Relaxed structures from a DFT study of Ru(CH2CHCH2)(CH2CHCH) adsorbed on Ru(0001)

They can include metastable forms and reference structures, such as a clean host or a free molecule. Learned potentials proposed many of the starting structures, and made any amorphous part.

A slab (C6H9Ru65), relaxed in rev-vdW-DF2 with the first 32 atoms held:
80
Lattice="10.8425 0 0 -5.4212 9.3898 0 0 0 25" pbc="T T F"
Ru 0 1.565 6
Ru 2.711 1.565 6
Ru 5.421 1.565 6
Ru 8.132 1.565 6
Ru -1.355 3.912 6
Ru 1.355 3.912 6
Ru 4.066 3.912 6
Ru 6.777 3.912 6
Ru -2.711 6.26 6
Ru 0 6.26 6
Ru 2.711 6.26 6
Ru 5.421 6.26 6
Ru -4.066 8.607 6
Ru -1.355 8.607 6
Ru 1.355 8.607 6
Ru 4.066 8.607 6
Ru 1.355 0.783 8.138
Ru 4.066 0.783 8.138
Ru 6.777 0.783 8.138
Ru 9.487 0.783 8.138
Ru 0 3.13 8.138
Ru 2.711 3.13 8.138
Ru 5.421 3.13 8.138
Ru 8.132 3.13 8.138
Ru -1.355 5.477 8.138
Ru 1.355 5.477 8.138
Ru 4.066 5.477 8.138
Ru 6.777 5.477 8.138
Ru -2.711 7.825 8.138
Ru 0 7.825 8.138
Ru 2.711 7.825 8.138
Ru 5.421 7.825 8.138
Ru 6.783 3.902 10.248
Ru 5.442 6.261 10.248
Ru 0.002 1.568 10.272
Ru 2.72 1.559 10.254
Ru 5.419 1.562 10.263
Ru 8.139 1.56 10.267
Ru -1.353 3.915 10.264
Ru 1.369 3.905 10.283
Ru 4.059 3.922 10.255
Ru -2.705 6.257 10.271
Ru 0.009 6.254 10.271
Ru 2.721 6.26 10.268
Ru -4.069 8.607 10.265
Ru -1.36 8.605 10.274
Ru 1.358 8.614 10.267
Ru 4.072 8.604 10.287
Ru 1.372 0.804 12.333
Ru 4.065 0.757 12.319
Ru 6.773 0.812 12.315
Ru 9.491 0.793 12.33
Ru -0.026 3.12 12.334
Ru 8.153 3.116 12.333
Ru -1.36 5.455 12.31
Ru -0.01 7.843 12.349
Ru 5.405 7.82 12.323
Ru -2.718 7.85 12.319
Ru 2.602 3.031 12.394
Ru 5.465 3.101 12.358
Ru 6.809 5.5 12.398
Ru 4.089 5.603 12.373
Ru 2.717 7.867 12.355
Ru 1.337 5.494 12.452
C 1.226 7.019 14.118
Ru 3.612 4.227 14.215
H 0.269 7.604 14.33
H 2.111 7.646 14.422
C 5.422 3.417 14.465
C 6.645 4.191 14.477
C 6.774 5.613 14.578
H 7.573 3.61 14.666
C 1.23 5.697 14.715
H 0.254 5.24 14.908
H -3.108 5.992 14.94
H 5.904 6.181 14.919
H 5.46 2.45 14.994
C 2.351 5.22 15.532
H 2.972 6.024 15.964
H 2.055 4.475 16.288

A slab (C6H9Ru65), relaxed in rev-vdW-DF2 with the first 32 atoms held:
80
Lattice="10.8425 0 0 -5.4212 9.3898 0 0 0 25" pbc="T T F"
Ru 0 1.565 6
Ru 2.711 1.565 6
Ru 5.421 1.565 6
Ru 8.132 1.565 6
Ru -1.355 3.912 6
Ru 1.355 3.912 6
Ru 4.066 3.912 6
Ru 6.777 3.912 6
Ru -2.711 6.26 6
Ru 0 6.26 6
Ru 2.711 6.26 6
Ru 5.421 6.26 6
Ru -4.066 8.607 6
Ru -1.355 8.607 6
Ru 1.355 8.607 6
Ru 4.066 8.607 6
Ru 1.355 0.783 8.138
Ru 4.066 0.783 8.138
Ru 6.777 0.783 8.138
Ru 9.487 0.783 8.138
Ru 0 3.13 8.138
Ru 2.711 3.13 8.138
Ru 5.421 3.13 8.138
Ru 8.132 3.13 8.138
Ru -1.355 5.477 8.138
Ru 1.355 5.477 8.138
Ru 4.066 5.477 8.138
Ru 6.777 5.477 8.138
Ru -2.711 7.825 8.138
Ru 0 7.825 8.138
Ru 2.711 7.825 8.138
Ru 5.421 7.825 8.138
Ru -1.355 8.595 10.245
Ru 0.011 1.558 10.263
Ru 2.717 1.557 10.266
Ru 5.441 1.567 10.259
Ru 8.131 1.559 10.284
Ru -1.344 3.91 10.291
Ru 1.352 3.911 10.267
Ru 4.077 3.919 10.264
Ru 6.783 3.907 10.259
Ru -2.707 6.255 10.281
Ru 0.007 6.251 10.273
Ru 2.721 6.256 10.267
Ru 5.423 6.254 10.276
Ru -4.063 8.607 10.264
Ru 1.359 8.607 10.266
Ru 4.078 8.605 10.264
Ru 4.049 0.706 12.331
Ru 9.473 0.762 12.328
Ru -0.024 3.133 12.332
Ru 8.144 3.135 12.335
Ru 2.694 3.171 12.338
Ru -1.354 5.483 12.335
Ru 1.354 5.505 12.325
Ru 4.084 5.492 12.335
Ru 6.768 5.458 12.339
Ru -2.711 7.801 12.319
Ru 0.011 7.791 12.319
Ru 2.704 7.839 12.334
Ru 5.419 7.822 12.332
Ru 6.861 0.724 12.379
Ru 1.387 0.815 12.442
Ru 5.411 3.216 12.418
C 1.678 2.167 14.205
Ru 5.379 1.81 14.318
H 2.443 3.02 14.276
C 3.67 0.618 14.382
C 2.252 0.892 14.559
H 0.755 2.48 14.717
H -1.424 9.098 14.922
H 8.103 2.543 15.124
H 1.662 0.223 15.197
C 7.176 2.157 15.555
H 6.23 4.115 15.668
C 6.147 3.055 15.924
H 7.274 1.185 16.055
C 4.901 2.506 16.33
H 4.038 3.163 16.459
H 4.88 1.589 16.929

A slab (C6H9Ru65), relaxed in rev-vdW-DF2 with the first 32 atoms held:
80
Lattice="10.8425 0 0 -5.4212 9.3898 0 0 0 25" pbc="T T F"
Ru 0 1.565 6
Ru 2.711 1.565 6
Ru 5.421 1.565 6
Ru 8.132 1.565 6
Ru -1.355 3.912 6
Ru 1.355 3.912 6
Ru 4.066 3.912 6
Ru 6.777 3.912 6
Ru -2.711 6.26 6
Ru 0 6.26 6
Ru 2.711 6.26 6
Ru 5.421 6.26 6
Ru -4.066 8.607 6
Ru -1.355 8.607 6
Ru 1.355 8.607 6
Ru 4.066 8.607 6
Ru 1.355 0.783 8.138
Ru 4.066 0.783 8.138
Ru 6.777 0.783 8.138
Ru 9.487 0.783 8.138
Ru 0 3.13 8.138
Ru 2.711 3.13 8.138
Ru 5.421 3.13 8.138
Ru 8.132 3.13 8.138
Ru -1.355 5.477 8.138
Ru 1.355 5.477 8.138
Ru 4.066 5.477 8.138
Ru 6.777 5.477 8.138
Ru -2.711 7.825 8.138
Ru 0 7.825 8.138
Ru 2.711 7.825 8.138
Ru 5.421 7.825 8.138
Ru 0.004 6.244 10.244
Ru 1.351 8.606 10.25
Ru 0.006 1.561 10.274
Ru 2.716 1.56 10.282
Ru 5.421 1.566 10.275
Ru 8.156 1.565 10.257
Ru -1.352 3.912 10.256
Ru 1.367 3.902 10.282
Ru 4.072 3.912 10.268
Ru 6.784 3.909 10.275
Ru -2.7 6.259 10.264
Ru 2.71 6.272 10.275
Ru 5.427 6.258 10.27
Ru -4.063 8.603 10.271
Ru -1.348 8.604 10.276
Ru 4.067 8.595 10.257
Ru 1.378 0.784 12.321
Ru 6.79 0.931 12.331
Ru 0.014 3.149 12.323
Ru 2.711 3.143 12.327
Ru 8.118 3.139 12.324
Ru 5.434 3.16 12.329
Ru 1.353 5.445 12.323
Ru -1.351 5.481 12.333
Ru 4.063 5.461 12.327
Ru 6.783 5.484 12.327
Ru -2.723 7.807 12.329
Ru 5.447 7.812 12.344
Ru 4.091 0.781 12.411
Ru 9.523 0.8 12.393
Ru -0.107 7.723 12.364
Ru 2.741 7.81 12.397
Ru 0.925 8.802 14.223
H 3.612 0.923 14.521
C 2.791 8.001 14.491
C 3.985 8.815 14.475
C 9.493 0.852 14.575
H 4.941 8.269 14.644
H -0.4 1.258 14.938
H 8.607 1.388 14.928
C 4.625 0.734 14.95
H 2.906 7.039 15.011
H 5.135 1.65 15.265
H -1.396 8.135 15.6
C -0.642 8.922 15.7
C 0.578 8.665 16.38
H 6.586 0.106 16.789
H 0.723 7.704 16.873

A slab (C6H9Ru65), relaxed in rev-vdW-DF2 with the first 32 atoms held:
80
Lattice="10.8425 0 0 -5.4212 9.3898 0 0 0 25" pbc="T T F"
Ru 0 1.565 6
Ru 2.711 1.565 6
Ru 5.421 1.565 6
Ru 8.132 1.565 6
Ru -1.355 3.912 6
Ru 1.355 3.912 6
Ru 4.066 3.912 6
Ru 6.777 3.912 6
Ru -2.711 6.26 6
Ru 0 6.26 6
Ru 2.711 6.26 6
Ru 5.421 6.26 6
Ru -4.066 8.607 6
Ru -1.355 8.607 6
Ru 1.355 8.607 6
Ru 4.066 8.607 6
Ru 1.355 0.783 8.138
Ru 4.066 0.783 8.138
Ru 6.777 0.783 8.138
Ru 9.487 0.783 8.138
Ru 0 3.13 8.138
Ru 2.711 3.13 8.138
Ru 5.421 3.13 8.138
Ru 8.132 3.13 8.138
Ru -1.355 5.477 8.138
Ru 1.355 5.477 8.138
Ru 4.066 5.477 8.138
Ru 6.777 5.477 8.138
Ru -2.711 7.825 8.138
Ru 0 7.825 8.138
Ru 2.711 7.825 8.138
Ru 5.421 7.825 8.138
Ru -0.014 1.565 10.244
Ru -2.707 6.236 10.239
Ru 4.078 8.604 10.24
Ru 2.709 1.563 10.268
Ru 5.441 1.568 10.254
Ru 8.135 1.563 10.277
Ru -1.342 3.91 10.271
Ru 1.369 3.904 10.275
Ru 4.081 3.91 10.268
Ru 6.785 3.905 10.284
Ru 0.006 6.258 10.272
Ru 2.715 6.254 10.262
Ru 5.435 6.279 10.289
Ru -4.061 8.601 10.272
Ru -1.357 8.595 10.296
Ru 1.358 8.608 10.264
Ru 6.767 0.791 12.313
Ru 0.003 3.111 12.321
Ru 5.47 3.149 12.33
Ru 8.145 3.131 12.328
Ru -1.359 5.502 12.327
Ru 1.347 5.484 12.317
Ru 4.091 5.471 12.313
Ru 6.784 5.451 12.327
Ru 0.039 7.805 12.33
Ru 4.106 0.781 12.366
Ru 9.484 0.805 12.353
Ru 1.339 0.882 12.377
Ru 2.707 3.16 12.396
Ru -2.614 7.739 12.385
Ru 2.696 7.801 12.357
Ru 5.419 7.812 12.469
C 4.016 8.517 14.049
H 9.343 0.223 14.341
H 3.001 8.004 14.269
Ru -3.28 9.109 14.258
C 3.788 0.839 14.495
C 3.815 2.282 14.486
C 2.696 3.177 14.568
H 4.807 2.743 14.677
C 5.12 7.853 14.721
H 1.748 2.763 14.927
H 2.914 4.185 14.937
H 4.989 6.788 14.94
H 4.646 0.351 14.989
C -4.785 8.591 15.573
H 0.246 0.155 15.968
H -4.327 7.974 16.363
